Relaxed surfaces of MoRu7 (P-6m2)

Miller indices refer to the conventional cell with roughly a = 5.5 Å, c = 4.3 Å. A slab's termination, or an adsorbate's site, needn't be the most stable one. Unless it was free, the lattice is the bulk crystal's, which may come from another functional.

A (0001) slab with H added as an adsorbate (HMo6Ru42), relaxed in RPBE with the first 24 atoms held:
49
Lattice="0 9.5185 0 -8.2432 4.7592 0 0 0 21.0925" pbc="T T F"
Ru -1.359 0.784 6.144
Ru -5.495 3.173 6.14
Ru -2.748 3.19 6.144
Ru 0 3.173 6.14
Ru -6.885 5.544 6.144
Ru -4.106 5.544 6.144
Ru -1.389 5.544 6.144
Ru -5.495 7.95 6.144
Ru -2.748 7.932 6.14
Ru 0 7.95 6.144
Ru -6.854 10.303 6.144
Ru -4.137 10.303 6.144
Mo 0 0 8.211
Ru -4.146 2.394 8.211
Ru -1.35 2.394 8.211
Ru -5.495 4.731 8.211
Ru 0 4.731 8.211
Mo -2.748 4.759 8.211
Ru -6.893 7.153 8.211
Ru -4.098 7.153 8.211
Ru -1.398 7.153 8.211
Mo -5.495 9.518 8.211
Ru -2.748 9.491 8.211
Ru -6.845 11.912 8.211
Ru -5.495 3.175 10.433
Ru -2.75 3.173 10.427
Ru -0.001 3.173 10.438
Ru -6.87 5.549 10.418
Ru -4.122 5.551 10.424
Ru -1.377 5.553 10.418
Ru -5.499 7.927 10.435
Ru -2.745 7.931 10.433
Ru -0.002 7.933 10.424
Ru -6.875 10.311 10.435
Ru -4.116 10.315 10.412
Ru -1.375 10.309 10.427
Mo 0.001 0.006 12.474
Ru -1.377 2.378 12.518
Ru -0.011 4.748 12.541
Ru -5.49 4.752 12.517
Mo -2.742 4.757 12.474
Ru -6.885 7.135 12.541
Ru -4.102 7.138 12.517
Ru -1.378 7.147 12.517
Mo -5.49 9.522 12.484
Ru -2.753 9.501 12.517
Ru -6.86 11.915 12.517
Ru -4.139 11.902 12.517
H -6.973 8.665 13.643

A (0001) slab with H added as an adsorbate (HMo6Ru42), relaxed in RPBE with the first 24 atoms held:
49
Lattice="0 9.5185 0 -8.2432 4.7592 0 0 0 21.0925" pbc="T T F"
Ru -1.359 0.784 6.144
Ru -5.495 3.173 6.14
Ru -2.748 3.19 6.144
Ru 0 3.173 6.14
Ru -6.885 5.544 6.144
Ru -4.106 5.544 6.144
Ru -1.389 5.544 6.144
Ru -5.495 7.95 6.144
Ru -2.748 7.932 6.14
Ru 0 7.95 6.144
Ru -6.854 10.303 6.144
Ru -4.137 10.303 6.144
Mo 0 0 8.211
Ru -4.146 2.394 8.211
Ru -1.35 2.394 8.211
Ru -5.495 4.731 8.211
Ru 0 4.731 8.211
Mo -2.748 4.759 8.211
Ru -6.893 7.153 8.211
Ru -4.098 7.153 8.211
Ru -1.398 7.153 8.211
Mo -5.495 9.518 8.211
Ru -2.748 9.491 8.211
Ru -6.845 11.912 8.211
Ru -1.372 0.792 10.431
Ru -5.498 3.174 10.425
Ru -2.748 3.174 10.431
Ru -6.869 5.549 10.425
Ru -4.119 5.554 10.425
Ru -1.377 5.554 10.425
Ru -8.241 7.933 10.425
Ru -5.498 7.933 10.425
Ru -2.748 7.929 10.425
Ru -6.87 10.308 10.425
Ru -4.123 10.311 10.431
Ru -8.24 12.693 10.425
Ru -4.143 2.392 12.54
Ru -1.353 2.392 12.54
Mo -8.236 4.755 12.473
Ru -5.494 4.753 12.516
Mo -2.748 4.767 12.473
Ru -0.002 4.753 12.516
Ru -6.876 7.141 12.516
Ru -4.117 7.143 12.516
Ru -1.379 7.143 12.516
Mo -5.503 9.514 12.473
Ru -2.748 9.494 12.54
Ru -6.863 11.9 12.516
H -2.748 1.586 13.581

A (0001) slab with H added as an adsorbate (HMo6Ru42), relaxed in RPBE with the first 24 atoms held:
49
Lattice="0 9.5185 0 -8.2432 4.7592 0 0 0 21.0925" pbc="T T F"
Ru -1.359 0.784 6.144
Ru -5.495 3.173 6.14
Ru -2.748 3.19 6.144
Ru 0 3.173 6.14
Ru -6.885 5.544 6.144
Ru -4.106 5.544 6.144
Ru -1.389 5.544 6.144
Ru -5.495 7.95 6.144
Ru -2.748 7.932 6.14
Ru 0 7.95 6.144
Ru -6.854 10.303 6.144
Ru -4.137 10.303 6.144
Mo 0 0 8.211
Ru -4.146 2.394 8.211
Ru -1.35 2.394 8.211
Ru -5.495 4.731 8.211
Ru 0 4.731 8.211
Mo -2.748 4.759 8.211
Ru -6.893 7.153 8.211
Ru -4.098 7.153 8.211
Ru -1.398 7.153 8.211
Mo -5.495 9.518 8.211
Ru -2.748 9.491 8.211
Ru -6.845 11.912 8.211
Ru -1.373 0.793 10.424
Ru -5.49 3.172 10.426
Ru -2.743 3.174 10.427
Ru -6.861 5.557 10.427
Ru -4.117 5.552 10.422
Ru -1.372 5.554 10.423
Ru -8.242 7.937 10.426
Ru -5.494 7.936 10.422
Ru -2.746 7.933 10.434
Ru -6.866 10.315 10.427
Ru -4.12 10.312 10.423
Ru -8.242 12.692 10.424
Ru -4.127 2.387 12.513
Ru -1.373 2.395 12.516
Ru -5.481 4.735 12.545
Mo -2.754 4.759 12.474
Ru -6.883 7.164 12.545
Ru -4.099 7.152 12.514
Ru -1.373 7.151 12.515
Ru -8.239 9.51 12.513
Mo -5.499 9.514 12.474
Ru -2.737 9.513 12.515
Mo -0.014 9.51 12.486
Ru -6.856 11.891 12.516
H -6.743 5.625 13.623

A (0001) slab with H added as an adsorbate (HMo6Ru42), relaxed in RPBE with the first 24 atoms held:
49
Lattice="0 9.5185 0 -8.2432 4.7592 0 0 0 21.0925" pbc="T T F"
Ru -4.129 2.384 6.11
Ru -1.366 2.384 6.11
Ru -5.495 4.75 6.11
Ru 0 4.75 6.11
Ru -6.877 7.143 6.11
Ru -4.114 7.143 6.11
Ru -1.381 7.143 6.11
Ru -2.748 9.51 6.11
Ru -6.862 11.902 6.11
Mo 0 0 6.165
Mo -2.748 4.759 6.165
Mo -5.495 9.518 6.165
Ru -1.391 0.803 8.211
Ru -5.495 3.173 8.211
Ru -2.748 3.153 8.211
Ru 0 3.173 8.211
Ru -6.852 5.562 8.211
Ru -4.139 5.562 8.211
Ru -1.357 5.562 8.211
Ru -5.495 7.912 8.211
Ru -2.748 7.932 8.211
Ru 0 7.912 8.211
Ru -6.887 10.322 8.211
Ru -4.104 10.322 8.211
Ru -4.144 2.393 10.427
Ru -1.36 2.387 10.405
Ru -5.496 4.733 10.427
Ru 0 4.744 10.405
Ru -6.883 7.147 10.405
Ru -4.099 7.152 10.427
Ru -1.396 7.151 10.427
Ru -2.747 9.493 10.427
Ru -6.847 11.911 10.427
Mo -2.75 4.761 10.454
Mo -5.493 9.52 10.454
Mo 0 9.515 10.454
Ru -5.495 3.173 12.496
Ru -2.755 3.181 12.489
Ru 0 3.173 12.5
Ru -6.873 5.542 12.489
Ru -4.108 5.545 12.496
Ru -1.384 5.555 12.489
Ru -5.489 7.94 12.489
Ru -2.748 7.932 12.496
Ru 0 7.948 12.496
Ru -6.859 10.314 12.489
Ru -4.135 10.304 12.496
Ru -1.371 10.302 12.489
H 0 3.173 14.148

A (0001) slab with CO added as an adsorbate (CMo6ORu42), relaxed in RPBE with the first 24 atoms held:
50
Lattice="0 9.5185 0 -8.2432 4.7592 0 0 0 21.0925" pbc="T T F"
Ru -1.359 0.784 6.144
Ru -5.495 3.173 6.14
Ru -2.748 3.19 6.144
Ru 0 3.173 6.14
Ru -6.885 5.544 6.144
Ru -4.106 5.544 6.144
Ru -1.389 5.544 6.144
Ru -5.495 7.95 6.144
Ru -2.748 7.932 6.14
Ru 0 7.95 6.144
Ru -6.854 10.303 6.144
Ru -4.137 10.303 6.144
Mo 0 0 8.211
Ru -4.146 2.394 8.211
Ru -1.35 2.394 8.211
Ru -5.495 4.731 8.211
Ru 0 4.731 8.211
Mo -2.748 4.759 8.211
Ru -6.893 7.153 8.211
Ru -4.098 7.153 8.211
Ru -1.398 7.153 8.211
Mo -5.495 9.518 8.211
Ru -2.748 9.491 8.211
Ru -6.845 11.912 8.211
Ru -1.371 0.796 10.427
Ru -5.486 3.178 10.419
Ru -2.747 3.175 10.436
Ru 0 3.178 10.44
Ru -6.868 5.548 10.421
Ru -4.12 5.552 10.436
Ru -1.369 5.555 10.428
Ru -5.492 7.933 10.427
Ru -2.743 7.929 10.44
Ru -6.87 10.316 10.406
Ru -4.125 10.315 10.421
Ru -8.24 12.689 10.406
Mo 0 0.002 12.466
Ru -4.099 2.402 12.514
Ru -1.355 2.378 12.514
Ru -0.008 4.734 12.514
Ru -5.464 4.768 12.514
Mo -2.744 4.761 12.478
Ru -6.876 7.136 12.518
Ru -1.4 7.145 12.514
Ru -4.113 7.156 12.514
Mo -5.494 9.517 12.466
Ru -2.753 9.514 12.518
Ru -6.859 11.904 12.687
C -6.824 11.923 14.574
O -6.807 11.933 15.742

A (0001) slab with CO added as an adsorbate (CMo6ORu42), relaxed in RPBE with the first 24 atoms held:
50
Lattice="0 9.5185 0 -8.2432 4.7592 0 0 0 21.0925" pbc="T T F"
Ru -1.359 0.784 6.144
Ru -5.495 3.173 6.14
Ru -2.748 3.19 6.144
Ru 0 3.173 6.14
Ru -6.885 5.544 6.144
Ru -4.106 5.544 6.144
Ru -1.389 5.544 6.144
Ru -5.495 7.95 6.144
Ru -2.748 7.932 6.14
Ru 0 7.95 6.144
Ru -6.854 10.303 6.144
Ru -4.137 10.303 6.144
Mo 0 0 8.211
Ru -4.146 2.394 8.211
Ru -1.35 2.394 8.211
Ru -5.495 4.731 8.211
Ru 0 4.731 8.211
Mo -2.748 4.759 8.211
Ru -6.893 7.153 8.211
Ru -4.098 7.153 8.211
Ru -1.398 7.153 8.211
Mo -5.495 9.518 8.211
Ru -2.748 9.491 8.211
Ru -6.845 11.912 8.211
Ru -1.376 0.794 10.425
Ru -5.495 3.173 10.444
Ru -2.749 3.175 10.419
Ru -6.87 5.549 10.419
Ru -4.119 5.549 10.419
Ru -1.37 5.554 10.425
Ru -8.242 7.932 10.427
Ru -5.494 7.928 10.425
Ru -2.747 7.932 10.427
Ru -6.865 10.312 10.419
Ru -4.124 10.312 10.419
Ru -8.24 12.694 10.419
Mo -0.027 0.016 12.471
Ru -1.362 2.393 12.509
Mo -2.718 4.775 12.471
Ru -6.884 7.14 12.509
Ru -4.104 7.14 12.509
Ru -1.382 7.152 12.509
Ru -8.235 9.503 12.509
Mo -5.494 9.485 12.472
Ru -2.753 9.503 12.509
Ru -4.105 2.37 12.583
Ru -5.494 4.776 12.583
Ru -6.883 11.889 12.583
C -5.495 3.173 13.976
O -5.493 3.17 15.18

A (0001) slab with C added as an adsorbate (CMo6Ru42), relaxed in RPBE with the first 24 atoms held:
49
Lattice="0 9.5185 0 -8.2432 4.7592 0 0 0 21.0925" pbc="T T F"
Ru -1.359 0.784 6.144
Ru -5.495 3.173 6.14
Ru -2.748 3.19 6.144
Ru 0 3.173 6.14
Ru -6.885 5.544 6.144
Ru -4.106 5.544 6.144
Ru -1.389 5.544 6.144
Ru -5.495 7.95 6.144
Ru -2.748 7.932 6.14
Ru 0 7.95 6.144
Ru -6.854 10.303 6.144
Ru -4.137 10.303 6.144
Mo 0 0 8.211
Ru -4.146 2.394 8.211
Ru -1.35 2.394 8.211
Ru -5.495 4.731 8.211
Ru 0 4.731 8.211
Mo -2.748 4.759 8.211
Ru -6.893 7.153 8.211
Ru -4.098 7.153 8.211
Ru -1.398 7.153 8.211
Mo -5.495 9.518 8.211
Ru -2.748 9.491 8.211
Ru -6.845 11.912 8.211
Ru -1.385 0.8 10.424
Ru -5.495 3.173 10.405
Ru -2.751 3.171 10.424
Ru 0 3.173 10.427
Ru -6.866 5.55 10.424
Ru -4.125 5.55 10.424
Ru -1.363 5.559 10.424
Ru -5.495 7.919 10.424
Ru -2.748 7.932 10.427
Ru -6.869 10.315 10.424
Ru -4.122 10.315 10.424
Ru -8.24 12.69 10.424
Mo -0.053 0.031 12.47
Ru -1.356 2.395 12.518
Mo -2.694 4.79 12.47
Ru -6.892 7.146 12.518
Ru -4.099 7.146 12.518
Ru -1.391 7.155 12.518
Ru -8.238 9.495 12.518
Mo -5.495 9.457 12.47
Ru -2.753 9.495 12.518
Ru -4.065 2.347 12.582
Ru -5.495 4.825 12.582
Ru -6.926 11.865 12.582
C -5.495 3.173 13.582

A (0001) slab with C added as an adsorbate (CMo6Ru42), relaxed in RPBE with the first 24 atoms held:
49
Lattice="0 9.5185 0 -8.2432 4.7592 0 0 0 21.0925" pbc="T T F"
Ru -4.129 2.384 6.11
Ru -1.366 2.384 6.11
Ru -5.495 4.75 6.11
Ru 0 4.75 6.11
Ru -6.877 7.143 6.11
Ru -4.114 7.143 6.11
Ru -1.381 7.143 6.11
Ru -2.748 9.51 6.11
Ru -6.862 11.902 6.11
Mo 0 0 6.165
Mo -2.748 4.759 6.165
Mo -5.495 9.518 6.165
Ru -1.391 0.803 8.211
Ru -5.495 3.173 8.211
Ru -2.748 3.153 8.211
Ru 0 3.173 8.211
Ru -6.852 5.562 8.211
Ru -4.139 5.562 8.211
Ru -1.357 5.562 8.211
Ru -5.495 7.912 8.211
Ru -2.748 7.932 8.211
Ru 0 7.912 8.211
Ru -6.887 10.322 8.211
Ru -4.104 10.322 8.211
Mo 0 0 10.443
Ru -1.347 2.393 10.417
Ru -5.498 4.729 10.417
Mo -2.748 4.759 10.435
Ru -6.883 7.147 10.428
Ru -4.097 7.156 10.417
Ru -1.399 7.156 10.417
Ru -8.241 9.489 10.417
Mo -5.495 9.518 10.443
Ru -2.748 9.503 10.428
Ru -6.856 11.906 10.428
Ru -4.149 11.911 10.417
Ru -1.362 0.788 12.495
Ru -2.748 3.106 12.549
Ru -6.88 5.545 12.495
Ru -4.18 5.586 12.549
Ru -1.316 5.586 12.549
Ru -8.178 7.894 12.49
Ru -5.494 7.945 12.495
Ru -0.001 7.945 12.495
Ru -2.748 8.007 12.49
Ru -6.859 10.304 12.495
Ru -4.133 10.306 12.495
Ru -5.561 12.654 12.49
C -2.748 4.759 13.546

A (0001) slab with O added as an adsorbate (Mo6ORu42), relaxed in RPBE with the first 24 atoms held:
49
Lattice="0 9.5185 0 -8.2432 4.7592 0 0 0 21.0925" pbc="T T F"
Ru -1.359 0.784 6.144
Ru -5.495 3.173 6.14
Ru -2.748 3.19 6.144
Ru 0 3.173 6.14
Ru -6.885 5.544 6.144
Ru -4.106 5.544 6.144
Ru -1.389 5.544 6.144
Ru -5.495 7.95 6.144
Ru -2.748 7.932 6.14
Ru 0 7.95 6.144
Ru -6.854 10.303 6.144
Ru -4.137 10.303 6.144
Mo 0 0 8.211
Ru -4.146 2.394 8.211
Ru -1.35 2.394 8.211
Ru -5.495 4.731 8.211
Ru 0 4.731 8.211
Mo -2.748 4.759 8.211
Ru -6.893 7.153 8.211
Ru -4.098 7.153 8.211
Ru -1.398 7.153 8.211
Mo -5.495 9.518 8.211
Ru -2.748 9.491 8.211
Ru -6.845 11.912 8.211
Ru -1.374 0.796 10.436
Ru -5.493 3.179 10.447
Ru -2.757 3.176 10.42
Ru -6.87 5.552 10.374
Ru -1.38 5.552 10.412
Ru -8.236 7.931 10.448
Ru -2.734 7.94 10.439
Ru -6.871 10.302 10.42
Ru -4.125 10.306 10.412
Ru -8.241 12.69 10.436
Ru -4.129 5.544 10.454
Ru -5.506 7.929 10.454
Ru -4.133 2.401 12.508
Ru -1.425 2.422 12.503
Mo -2.764 4.761 12.487
Ru -4.057 7.176 12.516
Ru -1.375 7.155 12.526
Ru -8.23 9.499 12.508
Mo -5.502 9.503 12.487
Ru -2.734 9.509 12.526
Mo -0.076 9.475 12.545
Ru -6.858 11.833 12.504
Ru -5.435 4.706 12.571
Ru -6.886 7.218 12.571
O -6.925 5.52 13.706

A (0001) slab with O added as an adsorbate (Mo6ORu42), relaxed in RPBE with the first 24 atoms held:
49
Lattice="0 9.5185 0 -8.2432 4.7592 0 0 0 21.0925" pbc="T T F"
Ru -1.359 0.784 6.144
Ru -5.495 3.173 6.14
Ru -2.748 3.19 6.144
Ru 0 3.173 6.14
Ru -6.885 5.544 6.144
Ru -4.106 5.544 6.144
Ru -1.389 5.544 6.144
Ru -5.495 7.95 6.144
Ru -2.748 7.932 6.14
Ru 0 7.95 6.144
Ru -6.854 10.303 6.144
Ru -4.137 10.303 6.144
Mo 0 0 8.211
Ru -4.146 2.394 8.211
Ru -1.35 2.394 8.211
Ru -5.495 4.731 8.211
Ru 0 4.731 8.211
Mo -2.748 4.759 8.211
Ru -6.893 7.153 8.211
Ru -4.098 7.153 8.211
Ru -1.398 7.153 8.211
Mo -5.495 9.518 8.211
Ru -2.748 9.491 8.211
Ru -6.845 11.912 8.211
Ru -5.491 3.172 10.429
Ru -2.75 3.179 10.423
Ru -0.006 3.169 10.435
Ru -1.37 5.546 10.415
Ru -6.873 5.559 10.415
Ru -4.115 5.554 10.42
Ru -5.494 7.931 10.433
Ru -2.746 7.937 10.429
Ru -6.869 10.313 10.433
Ru -4.106 10.321 10.384
Ru -1.37 10.306 10.423
Ru -8.238 12.696 10.42
Ru -1.414 2.357 12.518
Mo -8.228 4.786 12.47
Ru -5.496 4.761 12.502
Mo -2.717 4.759 12.47
Ru -4.071 7.115 12.51
Ru -1.373 7.138 12.502
Ru -2.773 9.505 12.5
Ru -4.146 11.882 12.5
Ru -6.865 11.953 12.51
Ru -0.021 4.751 12.583
Ru -6.888 7.125 12.583
Mo -5.529 9.499 12.591
O -6.793 8.769 13.91
